Relaxed crystal structures

V2ZnSn2 (Cmce), relaxed in r2SCAN:
{"group": "Cmce", "cell": {"a": 5.604, "b": 18.931, "c": 6.713}, "sites": [["V", "8e", 0.25, 0.1584, 0.25], ["V", "8f", 0, 0.081, 0.5235], ["Zn", "8e", 0.25, 0.0143, 0.25], ["Sn", "8f", 0, 0.104, 0.9301], ["Sn", "8f", 0, 0.2235, 0.5802]]}

V2ZnSn2 (I4/mmm), relaxed in r2SCAN:
{"group": "I4/mmm", "cell": {"a": 3.538, "c": 14.189}, "sites": [["Zn", "2a", 0, 0, 0], ["Sn", "4e", 0, 0, 0.3936], ["V", "4e", 0, 0, 0.1972]]}

V2ZnSn2 (P4/nmm), relaxed in r2SCAN:
{"group": "P4/nmm", "origin": 1, "cell": {"a": 4.276, "c": 10.292}, "sites": [["V", "4f", 0, 0, 0.1881], ["Sn", "2c", 0, 0.5, -0.001], ["Sn", "2c", 0, 0.5, 0.3766], ["Zn", "2c", 0, 0.5, 0.6382]]}

V2ZnSn2 (C2/m), relaxed in r2SCAN:
{"group": "C2/m", "cell": {"a": 9.77, "b": 5.44, "c": 11.847, "beta": 102.03}, "sites": [["V", "4i", 0.1504, 0, 0.3998], ["V", "8j", 0.0898, 0.2494, 0.5951], ["Zn", "2a", 0, 0, 0], ["Zn", "4e", 0.25, 0.25, 0], ["Sn", "4i", 0.0655, 0, 0.7973], ["Sn", "4i", 0.2663, 0, 0.2044], ["Sn", "4i", 0.3479, 0, 0.6108]]}

V2ZnSn2 (Pbcm), relaxed in r2SCAN:
{"group": "Pbcm", "cell": {"a": 9.502, "b": 6.711, "c": 5.657}, "sites": [["V", "4c", 0.3185, 0.25, 0], ["V", "4d", 0.168, 0.5161, 0.25], ["Zn", "4c", 0.0272, 0.25, 0], ["Sn", "4d", 0.1985, 0.9355, 0.25], ["Sn", "4d", 0.4486, 0.5814, 0.25]]}

V2ZnSn2 (Pm), relaxed in r2SCAN:
{"group": "Pm", "cell": {"a": 4.708, "b": 4.654, "c": 36.926, "beta": 90.47}, "sites": [["Sn", "1a", 0, 0, 0], ["Sn", "1b", 0.5025, 0.5, 0.0065], ["V", "1a", 0.5041, 0, 0.0473], ["V", "1b", 0.0039, 0.5, 0.0478], ["V", "1a", 0.0061, 0, 0.08], ["V", "1b", 0.506, 0.5, 0.0824], ["Sn", "1a", 0.5089, 0, 0.1246], ["Sn", "1b", 0.0088, 0.5, 0.1248], ["V", "1a", 0.0116, 0, 0.168], ["V", "1b", 0.5116, 0.5, 0.1676], ["V", "1a", 0.5138, 0, 0.2013], ["V", "1b", 0.0138, 0.5, 0.2013], ["Sn", "1a", 0.0166, 0, 0.2449], ["Sn", "1b", 0.5166, 0.5, 0.2448], ["V", "1a", 0.5194, 0, 0.2881], ["V", "1b", 0.0194, 0.5, 0.2881], ["V", "1a", 0.0222, 0, 0.3216], ["V", "1b", 0.5209, 0.5, 0.3216], ["Sn", "1a", 0.5257, 0, 0.3652], ["Sn", "1b", 0.0227, 0.5, 0.3653], ["V", "1a", 0.0297, 0, 0.4087], ["V", "1b", 0.5232, 0.5, 0.4088], ["V", "1a", 0.5484, 0, 0.4415], ["V", "1b", 0.0112, 0.5, 0.4425], ["Zn", "1a", 0.0851, 0, 0.4804], ["Zn", "1b", 0.4921, 0.5, 0.4811], ["Zn", "1a", 0.6146, 0, 0.5146], ["Zn", "1b", 0.9589, 0.5, 0.5198], ["Zn", "1a", 0.1255, 0, 0.5534], ["Zn", "1b", 0.4361, 0.5, 0.5584], ["Zn", "1a", 0.6108, 0, 0.584], ["Zn", "1b", 0.9284, 0.5, 0.5934], ["Sn", "1a", 0.0267, 0, 0.6348], ["Sn", "1a", 0.5272, 0, 0.6802], ["Sn", "1b", 0.4901, 0.5, 0.7246], ["Sn", "1b", -0.0067, 0.5, 0.7687], ["Sn", "1a", 0.0021, 0, 0.8133], ["Sn", "1a", 0.505, 0, 0.8572], ["Sn", "1b", 0.5029, 0.5, 0.9026], ["Sn", "1b", 0.0058, 0.5, 0.9479]]}

V2ZnSn2 (Pcc2), relaxed in r2SCAN:
{"group": "Pcc2", "cell": {"a": 6.843, "b": 19.2, "c": 5.564}, "sites": [["V", "2a", 0, 0, 0], ["V", "2b", 0, 0.5, 0.0365], ["V", "4e", 0.205, 0.2381, 0.2605], ["V", "4e", 0.2932, 0.0927, 0.259], ["V", "4e", 0.4901, 0.3248, 0.0407], ["Zn", "4e", 0.0047, 0.1421, 0.002], ["Zn", "4e", 0.4988, 0.1852, 0.5098], ["Sn", "4e", 0.1709, 0.3839, 0.2876], ["Sn", "4e", 0.1855, 0.2699, 0.7608], ["Sn", "4e", 0.3132, 0.0562, 0.7598], ["Sn", "4e", 0.336, 0.4422, 0.7872]]}

V2ZnSn2 (Amm2), relaxed in r2SCAN:
{"group": "Amm2", "cell": {"a": 5.684, "b": 4.608, "c": 7.408}, "sites": [["V", "4c", 0.2554, 0, 0], ["Zn", "2a", 0, 0, 0.3216], ["Sn", "2a", 0, 0, 0.6595], ["Sn", "2b", 0.5, 0, 0.3578]]}

V2ZnSn2 (P3m1), relaxed in r2SCAN:
{"group": "P3m1", "cell": {"a": 5.503, "c": 44.095}, "sites": [["Sn", "1b", "1/3", "2/3", 0.0002], ["Sn", "1c", "2/3", "1/3", 0.0002], ["V", "3d", 0.4998, 0.5002, 0.0525], ["Sn", "1a", 0, 0, 0.0526], ["Sn", "1b", "1/3", "2/3", 0.1052], ["Sn", "1c", "2/3", "1/3", 0.1052], ["V", "3d", 0.5, 0.5, 0.1583], ["Sn", "1a", 0, 0, 0.1582], ["Sn", "1b", "1/3", "2/3", 0.2113], ["Sn", "1c", "2/3", "1/3", 0.2113], ["V", "3d", 0.5, 0.5, 0.2643], ["Sn", "1a", 0, 0, 0.2643], ["Sn", "1b", "1/3", "2/3", 0.3173], ["Sn", "1c", "2/3", "1/3", 0.3173], ["V", "3d", 0.5, 0.5, 0.3703], ["Sn", "1a", 0, 0, 0.3703], ["Sn", "1b", "1/3", "2/3", 0.4233], ["Sn", "1c", "2/3", "1/3", 0.4233], ["V", "3d", 0.5, 0.5, 0.4763], ["Sn", "1a", 0, 0, 0.4763], ["Sn", "1b", "1/3", "2/3", 0.5293], ["Sn", "1c", "2/3", "1/3", 0.5293], ["V", "3d", 0.5, 0.5, 0.5823], ["Sn", "1a", 0, 0, 0.5823], ["Sn", "1b", "1/3", "2/3", 0.6353], ["Sn", "1c", "2/3", "1/3", 0.6353], ["V", "3d", 0.4999, 0.5001, 0.6883], ["Sn", "1a", 0, 0, 0.6884], ["Sn", "1b", "1/3", "2/3", 0.7415], ["Sn", "1c", "2/3", "1/3", 0.7412], ["V", "3d", 0.5024, 0.4976, 0.7945], ["Sn", "1a", 0, 0, 0.7888], ["Zn", "1b", "1/3", "2/3", 0.8447], ["Zn", "3d", 0.83, 0.17, 0.8456], ["Zn", "1c", "2/3", "1/3", 0.8968], ["Zn", "3d", 0.1675, 0.8325, 0.8948], ["Zn", "1a", 0, 0, 0.9436], ["Zn", "3d", 0.4982, 0.5018, 0.946]]}

V2ZnSn2 (P3m1), relaxed in r2SCAN:
{"group": "P3m1", "cell": {"a": 5.511, "c": 55.172}, "sites": [["Sn", "1b", "1/3", "2/3", -0.0001], ["Sn", "1c", "2/3", "1/3", 0], ["V", "3d", 0.4998, 0.5002, 0.0419], ["Sn", "1a", 0, 0, 0.0422], ["Sn", "1b", "1/3", "2/3", 0.084], ["Sn", "1c", "2/3", "1/3", 0.084], ["V", "3d", 0.5, 0.5, 0.1264], ["Sn", "1a", 0, 0, 0.1263], ["Sn", "1b", "1/3", "2/3", 0.1687], ["Sn", "1c", "2/3", "1/3", 0.1687], ["V", "3d", 0.5, 0.5, 0.2111], ["Sn", "1a", 0, 0, 0.2111], ["Sn", "1b", "1/3", "2/3", 0.2534], ["Sn", "1c", "2/3", "1/3", 0.2534], ["V", "3d", 0.5, 0.5, 0.2957], ["Sn", "1a", 0, 0, 0.2957], ["Sn", "1b", "1/3", "2/3", 0.3381], ["Sn", "1c", "2/3", "1/3", 0.3381], ["V", "3d", 0.5, 0.5, 0.3804], ["Sn", "1a", 0, 0, 0.3804], ["Sn", "1b", "1/3", "2/3", 0.4227], ["Sn", "1c", "2/3", "1/3", 0.4227], ["V", "3d", 0.5, 0.5, 0.4651], ["Sn", "1a", 0, 0, 0.4651], ["Sn", "1b", "1/3", "2/3", 0.5074], ["Sn", "1c", "2/3", "1/3", 0.5074], ["V", "3d", 0.5, 0.5, 0.5498], ["Sn", "1a", 0, 0, 0.5497], ["Sn", "1b", "1/3", "2/3", 0.5921], ["Sn", "1c", "2/3", "1/3", 0.5921], ["V", "3d", 0.5, 0.5, 0.6344], ["Sn", "1a", 0, 0, 0.6345], ["Sn", "1b", "1/3", "2/3", 0.6768], ["Sn", "1c", "2/3", "1/3", 0.6768], ["V", "3d", 0.4999, 0.5001, 0.7191], ["Sn", "1a", 0, 0, 0.7191], ["Sn", "1b", "1/3", "2/3", 0.7617], ["Sn", "1c", "2/3", "1/3", 0.7614], ["V", "3d", 0.5029, 0.4971, 0.8038], ["Sn", "1a", 0, 0, 0.7995], ["Zn", "1b", "1/3", "2/3", 0.8433], ["Zn", "3d", 0.8289, 0.1711, 0.8442], ["Zn", "1a", 0, 0, 0.8826], ["Zn", "3d", 0.5008, 0.4992, 0.883], ["Zn", "1b", "1/3", "2/3", 0.9209], ["Zn", "3d", 0.8395, 0.1605, 0.9222], ["Zn", "3d", 0.5023, 0.4977, 0.9585]]}
